Relaxed structures from a DFT study of these cases:
- methoxo(methyl)bis(methylcyclopentadienyl)hafnium adsorbed on a full inhibitor layer of acetic acid (bound by AcOH → C2H3O2* + ½ H2; 6.7 per nm²) on bare Cu(111)
- the reaction [C2H3O2]* + Hf(MeCp)2Me(OMe) → Me* + [C2H3O2]Hf(MeCp)2(OMe)* (Hf(MeCp)2Me(OMe) = methoxo(methyl)bis(methylcyclopentadienyl)hafnium) at a full inhibitor layer of acetic acid (bound by AcOH → C2H3O2* + ½ H2; 6.7 per nm²) on bare Cu(111)
- the reaction Hf(MeCp)2Me(OMe) → Hf(MeCp)2(OMe)* + Me* (Hf(MeCp)2Me(OMe) = methoxo(methyl)bis(methylcyclopentadienyl)hafnium) at a full inhibitor layer of acetic acid (bound by AcOH → C2H3O2* + ½ H2; 6.7 per nm²) on bare Cu(111)
- methoxo(methyl)bis(methylcyclopentadienyl)hafnium adsorbed on a full inhibitor layer of acetic acid (bound by AcOH → C2H3O2* + ½ H2; 6.7 per nm²), less one molecule per cell, on bare Cu(111)
- the reaction [C2H3O2]* + Hf(MeCp)2Me(OMe) → Me* + [C2H3O2]Hf(MeCp)2(OMe)* (Hf(MeCp)2Me(OMe) = methoxo(methyl)bis(methylcyclopentadienyl)hafnium) at a full inhibitor layer of acetic acid (bound by AcOH → C2H3O2* + ½ H2; 6.7 per nm²), less one molecule per cell, on bare Cu(111)
- the reaction Hf(MeCp)2Me(OMe) → Hf(MeCp)2(OMe)* + Me* (Hf(MeCp)2Me(OMe) = methoxo(methyl)bis(methylcyclopentadienyl)hafnium) at a full inhibitor layer of acetic acid (bound by AcOH → C2H3O2* + ½ H2; 6.7 per nm²), less one molecule per cell, on bare Cu(111)

They can include metastable forms and reference structures, such as a clean host or a free molecule. Learned potentials proposed many of the starting structures, and made any amorphous part.

A slab (C34Cu108H50HfO21), relaxed in r2SCAN+rVV10 with the first 54 atoms held:
214
Lattice="13.0813 0 0 -6.5407 11.3288 0 0 0 30" pbc="T T F"
Cu 2.907 0 6
Cu 7.267 0 6
Cu 11.628 0 6
Cu 0.727 1.259 6
Cu 5.087 1.259 6
Cu 9.448 1.259 6
Cu -1.454 2.518 6
Cu 2.907 2.518 6
Cu 7.267 2.518 6
Cu 0.727 3.776 6
Cu 5.087 3.776 6
Cu 9.448 3.776 6
Cu -1.454 5.035 6
Cu 2.907 5.035 6
Cu 7.267 5.035 6
Cu -3.634 6.294 6
Cu 0.727 6.294 6
Cu 5.087 6.294 6
Cu -1.454 7.553 6
Cu 2.907 7.553 6
Cu 7.267 7.553 6
Cu -3.634 8.811 6
Cu 0.727 8.811 6
Cu 5.087 8.811 6
Cu -5.814 10.07 6
Cu -1.453 10.07 6
Cu 2.907 10.07 6
Cu 1.454 0 8.056
Cu 5.814 0 8.056
Cu 10.174 0 8.056
Cu -0.727 1.259 8.056
Cu 3.634 1.259 8.056
Cu 7.994 1.259 8.056
Cu 1.454 2.518 8.056
Cu 5.814 2.518 8.056
Cu 10.174 2.518 8.056
Cu -0.727 3.776 8.056
Cu 3.634 3.776 8.056
Cu 7.994 3.776 8.056
Cu -2.907 5.035 8.056
Cu 1.454 5.035 8.056
Cu 5.814 5.035 8.056
Cu -0.727 6.294 8.056
Cu 3.634 6.294 8.056
Cu 7.994 6.294 8.056
Cu -2.907 7.553 8.056
Cu 1.454 7.553 8.056
Cu 5.814 7.553 8.056
Cu -5.087 8.811 8.056
Cu -0.727 8.811 8.056
Cu 3.634 8.811 8.056
Cu -2.907 10.07 8.056
Cu 1.454 10.07 8.056
Cu 5.814 10.07 8.056
Cu 6.512 1.238 10.063
Cu 10.899 1.239 10.138
Cu 4.342 2.489 10.145
Cu 8.737 2.499 10.081
Cu 2.158 3.733 10.087
Cu 6.537 3.753 10.069
Cu 10.893 3.759 10.145
Cu -0.022 5.001 10.124
Cu 4.358 5.014 10.076
Cu 8.694 5.004 10.088
Cu -2.184 6.272 10.073
Cu 2.157 6.285 10.09
Cu 6.519 6.285 10.122
Cu -0.005 7.537 10.057
Cu 4.348 7.54 10.133
Cu 8.695 7.559 10.083
Cu -2.207 8.806 10.128
Cu 2.195 8.799 10.081
Cu -0.023 10.048 10.058
Cu -2.202 11.313 10.128
Cu 2.197 11.314 10.095
Cu 2.168 1.245 10.157
Cu -0.002 2.487 10.162
Cu 6.533 8.796 10.15
Cu -4.384 10.051 10.166
Cu 4.362 10.063 10.152
Cu 6.537 11.311 10.19
Cu 7.266 2.45 12.029
Cu 2.896 5.025 12.018
Cu 9.434 6.26 12.009
Cu 0.724 8.816 12.03
Cu 0.71 11.295 12.022
Cu 9.409 1.254 12.149
Cu 5.118 3.747 12.095
Cu 7.243 4.98 12.125
Cu 0.706 6.29 12.105
Cu -1.444 7.534 12.066
Cu 2.846 7.514 12.148
Cu -1.425 10.038 12.146
Cu 11.582 -0.001 12.218
Cu 0.759 1.243 12.243
Cu 5.116 1.239 12.184
Cu 11.615 2.519 12.157
Cu 2.939 2.55 12.202
Cu 0.723 3.79 12.164
Cu 9.399 3.785 12.157
Cu -1.522 5.024 12.186
Cu 5.018 6.269 12.154
Cu 7.266 7.472 12.162
Cu -3.619 8.748 12.195
Cu 5.06 8.779 12.153
Cu 7.253 10.013 12.239
Cu 2.858 10.05 12.156
Cu -3.616 11.293 12.153
O 6.135 4.149 13.85
O -0.321 7.145 13.75
O 8.575 1.592 13.947
O 1.109 4.284 14.045
O 2.311 9.834 14.04
O -0.913 10.165 14.042
O 2.944 0.002 14.085
O 5.558 1.084 14.115
O 11.604 2.475 14.087
O 3.1 3.247 14.111
O 9.01 3.787 14.114
O 4.865 5.969 14.123
O 7.72 6.93 14.052
O 2.511 7.596 14.088
O -3.44 8.095 14.082
O 5.121 8.763 14.084
O 11.427 0.242 14.169
O 1.079 1.236 14.207
O -1.623 5.382 14.175
O 7.13 9.748 14.201
C 8.662 2.684 14.598
C 2.151 3.893 14.642
C 5.537 5.021 14.575
C -0.904 6.325 14.556
C 8.767 7.365 14.621
C 2.405 8.722 14.639
C -0.877 11.274 14.648
C 2.055 0.627 14.721
C 11.595 1.374 14.699
C 6.11 9.218 14.715
C 8.265 2.612 16.044
H 9.426 5.912 15.981
C -0.661 6.575 16.01
C 8.997 6.918 16.037
H 7.18 2.496 16.064
C 2.272 4.281 16.09
C 5.684 4.875 16.06
H 2.602 5.324 16.115
C 2.344 8.767 16.141
C -0.632 11.215 16.132
C 2.232 0.664 16.215
C 11.776 1.435 16.189
H 0.414 6.513 16.183
H -0.971 7.596 16.242
C 6.05 9.077 16.212
H 6.739 5.011 16.3
H 0.448 11.118 16.279
H 3.178 1.167 16.426
H -0.754 2.337 16.447
H 5.399 3.865 16.357
H 1.296 8.739 16.446
H 12.307 0.552 16.54
H 8.7 1.734 16.521
H 5.877 8.027 16.455
H 2.777 9.7 16.496
H 5.566 0.795 16.621
H 8.55 3.515 16.579
H 2.999 3.664 16.611
H 1.296 4.222 16.571
H 5.081 5.611 16.586
H -1.186 5.862 16.639
H 8.051 6.864 16.574
H -3.388 7.574 16.553
H 2.861 7.91 16.572
H 5.192 9.641 16.581
H -1.12 10.34 16.559
H -4.226 10.971 16.587
H 1.419 1.187 16.711
H 10.807 1.468 16.69
H 6.962 9.433 16.688
H 10.72 3.83 17.472
H 3.882 10.934 18.161
H 6.936 4.016 18.401
C -2.379 4.183 18.494
H 8.968 5.582 18.502
H 2.146 11.129 18.462
H 6.962 1.344 18.608
H 0.435 3.239 18.735
C 3.146 11.305 18.883
H -0.667 1.88 18.973
C 9.77 5.099 19.038
O 9.906 1.324 19.149
C 7.01 3.454 19.318
C 7.004 2.043 19.432
C -0.341 2.834 19.391
C -1.483 3.788 19.519
H 3.238 10.703 19.796
Hf 9.285 2.89 20.126
H 0.114 2.643 20.363
C -3.001 5.273 20.407
C 7.093 3.99 20.628
C -1.882 4.461 20.699
H 0.943 10.91 20.7
C 7.101 1.696 20.797
H 7.114 5.038 20.883
H 9.552 5.902 21.107
C 7.045 0.32 21.371
H 6.006 0.027 21.545
C 7.168 2.91 21.531
H -1.406 4.361 21.662
H 11.113 1.926 22.034
C 10.041 2.138 22.11
H 7.563 0.263 22.328
H 9.548 1.198 22.378
H 7.26 2.982 22.605
H 9.908 2.822 22.954

A slab (C34Cu108H50HfO21), relaxed in r2SCAN+rVV10 with the first 54 atoms held:
214
Lattice="13.0813 0 0 -6.5407 11.3288 0 0 0 30" pbc="T T F"
Cu 2.907 0 6
Cu 7.267 0 6
Cu 11.628 0 6
Cu 0.727 1.259 6
Cu 5.087 1.259 6
Cu 9.448 1.259 6
Cu -1.454 2.518 6
Cu 2.907 2.518 6
Cu 7.267 2.518 6
Cu 0.727 3.776 6
Cu 5.087 3.776 6
Cu 9.448 3.776 6
Cu -1.454 5.035 6
Cu 2.907 5.035 6
Cu 7.267 5.035 6
Cu -3.634 6.294 6
Cu 0.727 6.294 6
Cu 5.087 6.294 6
Cu -1.454 7.553 6
Cu 2.907 7.553 6
Cu 7.267 7.553 6
Cu -3.634 8.811 6
Cu 0.727 8.811 6
Cu 5.087 8.811 6
Cu -5.814 10.07 6
Cu -1.453 10.07 6
Cu 2.907 10.07 6
Cu 1.454 0 8.056
Cu 5.814 0 8.056
Cu 10.174 0 8.056
Cu -0.727 1.259 8.056
Cu 3.634 1.259 8.056
Cu 7.994 1.259 8.056
Cu 1.454 2.518 8.056
Cu 5.814 2.518 8.056
Cu 10.174 2.518 8.056
Cu -0.727 3.776 8.056
Cu 3.634 3.776 8.056
Cu 7.994 3.776 8.056
Cu -2.907 5.035 8.056
Cu 1.454 5.035 8.056
Cu 5.814 5.035 8.056
Cu -0.727 6.294 8.056
Cu 3.634 6.294 8.056
Cu 7.994 6.294 8.056
Cu -2.907 7.553 8.056
Cu 1.454 7.553 8.056
Cu 5.814 7.553 8.056
Cu -5.087 8.811 8.056
Cu -0.727 8.811 8.056
Cu 3.634 8.811 8.056
Cu -2.907 10.07 8.056
Cu 1.454 10.07 8.056
Cu 5.814 10.07 8.056
Cu 6.504 1.237 10.062
Cu 10.903 1.236 10.122
Cu 4.336 2.484 10.14
Cu 8.733 2.502 10.078
Cu 2.152 3.726 10.085
Cu 6.537 3.742 10.072
Cu 10.888 3.759 10.142
Cu -0.026 4.998 10.122
Cu 4.36 5.007 10.074
Cu 8.693 5.002 10.089
Cu -2.181 6.273 10.073
Cu 2.153 6.271 10.082
Cu 6.517 6.28 10.117
Cu 0.001 7.546 10.073
Cu 4.347 7.532 10.127
Cu 8.693 7.554 10.081
Cu -2.212 8.8 10.124
Cu 2.188 8.783 10.081
Cu 6.532 8.789 10.147
Cu -0.026 10.037 10.068
Cu 4.364 10.057 10.134
Cu -2.21 11.306 10.129
Cu 2.187 11.308 10.075
Cu 2.165 1.239 10.153
Cu -0.005 2.486 10.154
Cu -4.389 10.045 10.166
Cu 6.535 11.305 10.183
Cu 7.272 2.442 12.046
Cu 2.9 5.007 12.014
Cu 9.436 6.26 12.01
Cu 0.7 11.302 12.011
Cu 9.427 1.243 12.107
Cu 11.607 2.52 12.144
Cu 5.115 3.737 12.091
Cu 7.243 4.978 12.115
Cu 0.706 6.284 12.103
Cu -1.439 7.539 12.068
Cu 2.858 7.474 12.134
Cu 0.746 8.832 12.088
Cu 5.047 8.773 12.145
Cu -1.436 10.036 12.145
Cu 2.884 10.048 12.11
Cu 0.741 1.241 12.228
Cu 5.102 1.231 12.181
Cu 2.93 2.541 12.2
Cu 0.719 3.787 12.166
Cu 9.402 3.793 12.172
Cu -1.522 5.027 12.188
Cu 5.026 6.259 12.156
Cu 7.264 7.469 12.158
Cu -3.626 8.744 12.193
Cu 7.234 10.008 12.24
Cu -3.637 11.289 12.161
Cu 5.032 11.325 12.219
O 8.39 1.644 13.816
O 6.157 4.136 13.833
O -0.315 7.143 13.756
O 1.91 9.613 13.85
O 2.875 0.002 14.097
O 5.481 1.07 14.12
O 11.574 2.483 14.072
O 3.085 3.237 14.108
O 1.092 4.272 14.056
O 4.905 5.964 14.133
O 7.706 6.938 14.05
O 2.539 7.48 14.113
O -3.461 8.116 14.086
O 5.043 8.795 14.082
O -1.053 10.148 14.061
O 11.32 0.257 14.182
O 1.011 1.239 14.195
O 9.02 3.765 14.165
O -1.634 5.391 14.181
O 7.07 9.744 14.204
C 8.588 2.666 14.568
C 2.145 3.894 14.641
C 5.574 5.01 14.571
C -0.91 6.33 14.561
C 8.749 7.38 14.622
C 2.257 8.607 14.568
C 1.982 0.632 14.721
C 11.533 1.391 14.697
C 6.043 9.225 14.714
C -1.013 11.259 14.659
H 7.13 2.404 16.042
C 8.219 2.47 16.006
H 9.388 5.916 15.984
C -0.674 6.59 16.015
C 8.979 6.931 16.038
C 2.29 8.843 16.048
C 2.298 4.315 16.077
C 5.746 4.849 16.051
H 2.669 5.345 16.068
C 2.142 0.679 16.217
C 11.729 1.472 16.185
H 0.399 6.526 16.197
H -0.983 7.614 16.236
C 5.989 9.067 16.211
H 2.761 9.807 16.235
C -0.846 11.2 16.155
H 5.412 3.855 16.349
H 6.812 4.925 16.271
H 3.094 1.163 16.44
H 8.613 1.519 16.365
H -0.734 2.338 16.413
H 5.776 8.021 16.441
H 1.263 8.892 16.418
H 0.209 11.007 16.368
H -3.391 7.577 16.547
H 12.197 0.562 16.557
H 5.409 0.813 16.619
H 8.566 3.289 16.633
H 3.01 3.685 16.604
H 1.329 4.305 16.574
H 5.192 5.611 16.595
H -1.206 5.885 16.647
H 8.034 6.897 16.578
H 2.825 8.046 16.559
H 5.159 9.66 16.597
H -1.435 10.379 16.562
H -4.343 10.987 16.599
H 1.333 1.22 16.698
H 10.771 1.595 16.693
H 6.918 9.379 16.682
H 10.701 3.848 17.456
H 3.745 11.015 18.01
H 6.907 1.556 18.432
H 2.023 11.216 18.383
C -2.394 4.188 18.482
H 6.92 4.238 18.486
H 8.988 5.628 18.498
H 0.41 3.186 18.729
C 9.58 0.008 18.784
H -0.726 1.852 18.94
C 9.777 5.122 19.033
O 9.835 1.324 19.156
C 6.956 2.173 19.318
C 6.989 3.587 19.343
C -0.382 2.793 19.373
C -1.504 3.769 19.504
H 3.144 10.659 19.64
Hf 9.246 2.913 20.109
H 0.334 10.928 20.207
H 0.059 2.578 20.346
C -2.99 5.282 20.401
C 7.041 1.69 20.641
C 7.078 3.989 20.7
C -1.887 4.446 20.687
C 7.01 0.258 21.066
H 7.11 5.006 21.06
H 9.579 5.921 21.104
C 7.126 2.823 21.493
H -1.41 4.333 21.648
H 1.387 11.285 21.576
H 6.184 0.078 21.757
H 11.016 1.924 22.06
C 9.957 2.199 22.126
H 9.414 1.31 22.459
H 7.21 2.791 22.568
H 9.869 2.943 22.925

A slab (C20Cu108H30O20), relaxed in r2SCAN+rVV10 with the first 54 atoms held:
178
Lattice="13.0813 0 0 -6.5407 11.3288 0 0 0 25" pbc="T T F"
Cu 2.907 0 6
Cu 7.267 0 6
Cu 11.628 0 6
Cu 0.727 1.259 6
Cu 5.087 1.259 6
Cu 9.448 1.259 6
Cu -1.454 2.518 6
Cu 2.907 2.518 6
Cu 7.267 2.518 6
Cu 0.727 3.776 6
Cu 5.087 3.776 6
Cu 9.448 3.776 6
Cu -1.454 5.035 6
Cu 2.907 5.035 6
Cu 7.267 5.035 6
Cu -3.634 6.294 6
Cu 0.727 6.294 6
Cu 5.087 6.294 6
Cu -1.454 7.553 6
Cu 2.907 7.553 6
Cu 7.267 7.553 6
Cu -3.634 8.811 6
Cu 0.727 8.811 6
Cu 5.087 8.811 6
Cu -5.814 10.07 6
Cu -1.453 10.07 6
Cu 2.907 10.07 6
Cu 1.454 0 8.056
Cu 5.814 0 8.056
Cu 10.174 0 8.056
Cu -0.727 1.259 8.056
Cu 3.634 1.259 8.056
Cu 7.994 1.259 8.056
Cu 1.454 2.518 8.056
Cu 5.814 2.518 8.056
Cu 10.174 2.518 8.056
Cu -0.727 3.776 8.056
Cu 3.634 3.776 8.056
Cu 7.994 3.776 8.056
Cu -2.907 5.035 8.056
Cu 1.454 5.035 8.056
Cu 5.814 5.035 8.056
Cu -0.727 6.294 8.056
Cu 3.634 6.294 8.056
Cu 7.994 6.294 8.056
Cu -2.907 7.553 8.056
Cu 1.454 7.553 8.056
Cu 5.814 7.553 8.056
Cu -5.087 8.811 8.056
Cu -0.727 8.811 8.056
Cu 3.634 8.811 8.056
Cu -2.907 10.07 8.056
Cu 1.454 10.07 8.056
Cu 5.814 10.07 8.056
Cu 13.064 -0.001 10.07
Cu 2.189 1.222 10.071
Cu 10.894 1.229 10.148
Cu -0.009 2.529 10.081
Cu 4.36 2.49 10.13
Cu 8.708 2.454 10.1
Cu 6.532 3.732 10.099
Cu 10.892 3.744 10.061
Cu 2.177 3.769 10.089
Cu -0.011 5.04 10.063
Cu 4.349 5.016 10.122
Cu 8.701 5.013 10.07
Cu -2.206 6.294 10.084
Cu 2.184 6.294 10.129
Cu 6.519 6.269 10.068
Cu 8.726 7.536 10.083
Cu -0.003 7.552 10.127
Cu -2.19 8.802 10.141
Cu 6.512 8.791 10.056
Cu -4.344 10.041 10.105
Cu 4.341 10.052 10.143
Cu -2.19 11.311 10.144
Cu 6.517 1.219 10.157
Cu 4.35 7.538 10.155
Cu 2.155 8.796 10.169
Cu 0.001 10.055 10.192
Cu 2.174 11.307 10.189
Cu 0.696 1.273 12.027
Cu 9.435 3.749 12.035
Cu -1.522 5.02 12.037
Cu 7.258 7.531 12.023
Cu 7.256 10.042 12.012
Cu 2.886 2.49 12.08
Cu 7.292 2.51 12.134
Cu -1.443 2.574 12.124
Cu 5.089 3.716 12.134
Cu 0.681 3.835 12.09
Cu 2.931 4.994 12.143
Cu 7.253 5.01 12.074
Cu 9.393 6.208 12.123
Cu 0.703 6.273 12.11
Cu -1.507 7.491 12.112
Cu 5.03 1.219 12.211
Cu 9.522 1.261 12.237
Cu 5.134 6.258 12.16
Cu 2.929 7.506 12.194
Cu -3.7 8.739 12.206
Cu 5.134 8.783 12.169
Cu -1.51 10.04 12.174
Cu 2.921 10.037 12.196
Cu -3.722 11.262 12.18
Cu 0.733 11.313 12.246
Cu 5.139 11.312 12.178
Cu 0.689 8.754 12.266
O 1.622 2.151 13.682
O 0.518 5.183 13.848
O 5.767 5.983 14.029
O 8.951 6.148 14.037
O -1.499 7.316 14.033
O 5.838 8.93 14.036
O 7.493 2.537 14.059
O -1.311 2.755 14.08
O 5.129 3.836 14.069
O 2.713 4.88 14.113
O 3.097 7.617 14.141
O -4.235 8.393 14.103
O 3.049 9.86 14.121
O -1.742 10.177 14.097
O 5.78 11.17 14.081
O 2.184 0.058 14.202
O 7.385 0.298 14.178
O 4.738 1.087 14.168
O 9.971 1.426 14.17
O 0.439 8.424 14.23
C 1.884 1.219 14.533
C 5.438 4.91 14.629
C 1.569 5.055 14.572
C 8.817 7.252 14.64
C 5.963 10.044 14.621
C 7.481 1.444 14.691
C 10.907 2.072 14.702
C -0.589 7.876 14.704
C 3.085 8.745 14.703
C -1.807 11.276 14.706
C 1.845 1.654 15.964
H -5.571 9.969 16.021
H 0.959 2.265 16.125
H 2.717 2.296 16.117
C 5.441 4.942 16.131
C 1.397 5.165 16.056
C 8.54 7.183 16.116
C 6.419 10.015 16.052
C 7.545 1.547 16.189
C 10.996 2.063 16.205
H 7.454 7.161 16.235
C -0.804 7.855 16.194
C 3.099 8.771 16.208
C -1.902 11.187 16.206
H 1.42 6.229 16.302
H 0.436 4.758 16.365
H -1.721 8.408 16.397
H -1.044 2.009 16.517
H 8.224 2.349 16.472
H 4.977 4.042 16.531
H 6.471 5.006 16.485
H 4.911 5.831 16.471
H 8.959 6.274 16.542
H -0.962 6.828 16.523
H 2.061 8.723 16.542
H -2.737 10.533 16.462
H 7.852 0.602 16.633
H 10.43 1.232 16.619
H 6.551 1.815 16.552
H 10.585 3.001 16.585
H 2.221 4.678 16.574
H 3.635 7.911 16.607
H -4.159 8.064 16.628
H 6.049 9.124 16.555
H 3.527 9.703 16.571
H -0.986 10.734 16.586
H 6.112 10.917 16.579
H 1.879 0.814 16.651
H 4.5 0.836 16.658
H 0.02 8.307 16.74

A slab (C34Cu108H50HfO21), relaxed in r2SCAN+rVV10 with the first 54 atoms held:
214
Lattice="13.0813 0 0 -6.5407 11.3288 0 0 0 30" pbc="T T F"
Cu 2.907 0 6
Cu 7.267 0 6
Cu 11.628 0 6
Cu 0.727 1.259 6
Cu 5.087 1.259 6
Cu 9.448 1.259 6
Cu -1.454 2.518 6
Cu 2.907 2.518 6
Cu 7.267 2.518 6
Cu 0.727 3.776 6
Cu 5.087 3.776 6
Cu 9.448 3.776 6
Cu -1.454 5.035 6
Cu 2.907 5.035 6
Cu 7.267 5.035 6
Cu -3.634 6.294 6
Cu 0.727 6.294 6
Cu 5.087 6.294 6
Cu -1.454 7.553 6
Cu 2.907 7.553 6
Cu 7.267 7.553 6
Cu -3.634 8.811 6
Cu 0.727 8.811 6
Cu 5.087 8.811 6
Cu -5.814 10.07 6
Cu -1.453 10.07 6
Cu 2.907 10.07 6
Cu 1.454 0 8.056
Cu 5.814 0 8.056
Cu 10.174 0 8.056
Cu -0.727 1.259 8.056
Cu 3.634 1.259 8.056
Cu 7.994 1.259 8.056
Cu 1.454 2.518 8.056
Cu 5.814 2.518 8.056
Cu 10.174 2.518 8.056
Cu -0.727 3.776 8.056
Cu 3.634 3.776 8.056
Cu 7.994 3.776 8.056
Cu -2.907 5.035 8.056
Cu 1.454 5.035 8.056
Cu 5.814 5.035 8.056
Cu -0.727 6.294 8.056
Cu 3.634 6.294 8.056
Cu 7.994 6.294 8.056
Cu -2.907 7.553 8.056
Cu 1.454 7.553 8.056
Cu 5.814 7.553 8.056
Cu -5.087 8.811 8.056
Cu -0.727 8.811 8.056
Cu 3.634 8.811 8.056
Cu -2.907 10.07 8.056
Cu 1.454 10.07 8.056
Cu 5.814 10.07 8.056
Cu 8.697 5.018 10.045
Cu 2.146 1.235 10.083
Cu 6.562 1.25 10.075
Cu 10.873 1.224 10.141
Cu -0.019 2.495 10.111
Cu 4.364 2.499 10.091
Cu 8.737 2.492 10.102
Cu 10.898 3.733 10.059
Cu 2.177 3.758 10.099
Cu 6.515 3.762 10.073
Cu -0.027 5.03 10.067
Cu 4.339 5.025 10.132
Cu -2.183 6.308 10.052
Cu 2.186 6.279 10.125
Cu 6.512 6.31 10.104
Cu 0.009 7.541 10.121
Cu 8.708 7.543 10.12
Cu -2.199 8.8 10.137
Cu 2.164 8.794 10.149
Cu 6.536 8.801 10.148
Cu -0.013 10.044 10.136
Cu -4.37 10.051 10.142
Cu -2.185 11.311 10.089
Cu 4.354 7.546 10.162
Cu 4.355 10.049 10.166
Cu 2.179 11.291 10.158
Cu 6.524 11.313 10.152
Cu -1.517 5.012 12.037
Cu 7.247 5.037 12.032
Cu 2.902 0.007 12.102
Cu 5.151 1.257 12.061
Cu 2.916 2.492 12.067
Cu 11.583 2.519 12.127
Cu 7.297 2.576 12.068
Cu 5.089 3.728 12.138
Cu 0.671 3.776 12.066
Cu 9.443 3.797 12.091
Cu 0.701 6.249 12.112
Cu 9.447 6.236 12.069
Cu -1.463 7.511 12.107
Cu 0.707 11.307 12.136
Cu 11.596 0.013 12.197
Cu 9.387 1.243 12.22
Cu 0.708 1.307 12.181
Cu 2.894 4.962 12.182
Cu 5.081 6.243 12.182
Cu 2.88 7.495 12.164
Cu 7.288 7.494 12.184
Cu -3.655 8.775 12.204
Cu 0.675 8.795 12.209
Cu 5.12 8.786 12.196
Cu 2.882 10.033 12.212
Cu -5.794 10.097 12.174
Cu -1.533 10.052 12.162
C -2.839 5.013 13.703
O 6.209 0.735 13.788
O 3.182 1.338 13.779
O 0.444 5.038 13.816
O 7.712 3.167 13.934
O -1.26 7.303 14.043
O 11.571 0.32 14.128
O 11.552 2.556 14.089
O 5.097 3.679 14.105
H -1.81 4.968 14.079
H -3.263 5.928 14.112
O 5.199 5.922 14.091
O 7.688 7.072 14.101
O 2.83 7.56 14.098
O 5.421 8.843 14.121
O 2.863 9.81 14.147
O -5.814 10.114 14.132
O 8.971 1.341 14.216
O 1.021 1.664 14.191
H 9.711 4.178 14.156
O 2.601 4.635 14.179
O -3.649 8.474 14.174
O 0.384 8.8 14.197
O -1.762 10.398 14.165
C 2.185 1.448 14.576
C 1.435 4.783 14.585
C -1 11.295 14.565
C 11.563 1.444 14.684
C 8.321 2.318 14.65
C 5.144 4.804 14.666
C 8.633 7.667 14.696
C -0.511 8.074 14.692
C 2.854 8.677 14.689
C 6.327 9.494 14.697
C 5.765 0.197 16.03
C 2.483 1.282 16.035
C 1.122 4.645 16.046
C 8.299 2.588 16.135
H 2.749 0.233 16.191
H 5.681 1.264 16.237
C 11.575 1.459 16.187
H 0.322 3.911 16.16
C 5.139 4.861 16.173
H -3.315 6.738 16.232
C 8.846 7.321 16.153
C -0.768 8.135 16.173
C 2.886 8.608 16.193
C 6.29 9.497 16.203
H 3.346 1.892 16.301
H 9.027 3.38 16.336
H -1.715 8.665 16.293
H 0.251 11.22 16.253
H 7.319 2.96 16.427
H 0.752 5.603 16.418
H -0.555 1.054 16.532
H 6.06 5.35 16.5
H 4.302 5.485 16.492
H 8.017 6.728 16.536
H 2.122 7.913 16.542
H 3.857 8.205 16.487
H 5.391 10.02 16.525
H 10.778 0.812 16.558
H 1.624 1.541 16.648
H 11.453 2.47 16.568
H 5.059 3.869 16.616
H 2.001 4.345 16.611
H -0.902 7.129 16.569
H 6.221 8.466 16.552
H 2.742 9.592 16.638
H 7.17 9.984 16.621
H -1.471 10.957 16.642
H 8.568 1.7 16.704
H -4.102 8.225 16.746
H 0.02 8.661 16.708
H -1.74 4.978 17.464
H 10.005 2.868 18.443
H 6.925 4.598 18.519
C -1.777 4.682 18.505
H 7.152 7.614 18.466
H -2.39 9.034 18.597
H -0.603 7.262 18.8
C 10.603 3.557 19.02
H 5.545 7.29 19.101
H -4.079 9.259 19.098
H 0.781 6.234 19.165
C 6.594 7.411 19.382
C -3.116 8.825 19.391
C 7.24 4.889 19.51
C -0.221 6.52 19.5
C -1.113 5.326 19.578
O -3.232 7.455 19.607
Hf 9.529 5.598 19.967
H 6.673 8.289 20.023
C 7.102 6.193 20.081
H -2.778 9.327 20.304
H 7.901 2.961 20.415
C 10.82 3.507 20.409
C 7.713 4.017 20.53
H -0.123 6.998 20.476
C -1.457 4.623 20.771
H 10.407 2.78 21.091
C 7.562 6.123 21.41
C 7.957 4.785 21.691
H -1.076 4.842 21.759
H 7.628 6.959 22.092
H 8.328 4.417 22.636
